Relaxed structures from a DFT study of atomic O adsorbed on bare tetragonal SrTiO3(001), SrO-ended

They can include metastable forms and reference structures, such as a clean host or a free molecule. Learned potentials proposed many of the starting structures, and made any amorphous part.

A slab (O57Sr24Ti16), relaxed in r2SCAN+rVV10 with the first 40 atoms held:
97
Lattice="11.0046 0 0 0 11.0046 0 0 0 25" pbc="T T F"
O 5.495 0.001 5
O 10.998 0.001 5
O 2.754 2.752 5
O 8.257 2.752 5
O 5.495 5.503 5
O 10.998 5.503 5
O 2.754 8.255 5
O 8.257 8.255 5
Sr 2.751 0.003 5.193
Sr 8.253 0.003 5.193
Sr 5.499 2.754 5.193
Sr 11.001 2.754 5.193
Sr 2.751 5.505 5.193
Sr 8.253 5.505 5.193
Sr 5.499 8.256 5.193
Sr 11.001 8.256 5.193
Ti 5.501 0.002 6.918
Ti 11.003 0.002 6.918
Ti 2.749 2.753 6.918
Ti 8.252 2.753 6.918
Ti 5.501 5.505 6.918
Ti 11.003 5.505 6.918
Ti 2.749 8.256 6.918
Ti 8.252 8.256 6.918
O 4.061 1.313 6.957
O 9.564 1.313 6.957
O 1.31 1.441 6.95
O 6.812 1.441 6.95
O 4.188 4.064 6.958
O 9.69 4.064 6.958
O 1.437 4.192 6.951
O 6.939 4.192 6.951
O 4.061 6.816 6.957
O 9.564 6.816 6.957
O 1.31 6.943 6.95
O 6.812 6.943 6.95
O 4.188 9.567 6.958
O 9.69 9.567 6.958
O 1.437 9.694 6.951
O 6.939 9.694 6.951
Sr 2.804 0 8.926
O 5.505 0.002 8.912
Sr 8.203 0 8.932
O 2.725 2.73 8.921
O 8.261 2.742 8.915
Sr 5.502 2.753 8.923
Sr 10.998 2.811 8.926
O -0.001 5.506 8.912
Sr 2.749 5.507 8.922
O 5.495 5.495 8.901
Sr 8.255 5.501 8.923
Sr 0 8.203 8.928
O 2.736 8.266 8.914
Sr 5.5 8.256 8.926
O 8.284 8.291 8.924
O 10.995 10.995 8.942
Ti 11.003 0.003 10.796
O 6.935 6.813 10.82
Ti 5.51 0.001 10.938
O 1.419 1.298 10.944
O 6.925 1.328 10.88
O 4.177 1.428 10.879
O 9.694 1.429 10.906
Ti 8.251 2.748 10.929
Ti 2.75 2.759 10.929
O 1.307 4.059 10.884
O 6.816 4.069 10.865
O 4.064 4.185 10.855
O 9.567 4.193 10.876
Ti 5.502 5.508 10.893
Ti 11.001 5.517 10.946
O 1.449 6.803 10.873
O 4.187 6.938 10.862
O 9.697 6.95 10.89
Ti 8.247 8.25 10.945
Ti 2.739 8.256 10.929
O 1.302 9.57 10.908
O 6.825 9.578 10.88
O 4.071 9.687 10.874
O 9.594 9.715 11.019
Sr 5.498 2.769 12.64
Sr 2.765 5.507 12.643
Sr 8.223 5.503 12.646
Sr 5.497 8.233 12.646
Sr 11.001 2.779 12.671
Sr 10.981 8.289 12.747
Sr 2.79 11.003 12.673
O 5.491 0.001 12.841
O 2.788 2.787 12.831
O 8.239 2.777 12.831
O 0.004 5.494 12.841
O 5.504 5.506 12.813
O 8.143 8.149 12.819
O 2.777 8.24 12.83
Sr 8.247 10.999 12.752
O 0.207 0.186 12.937
O 10.367 10.4 13.885
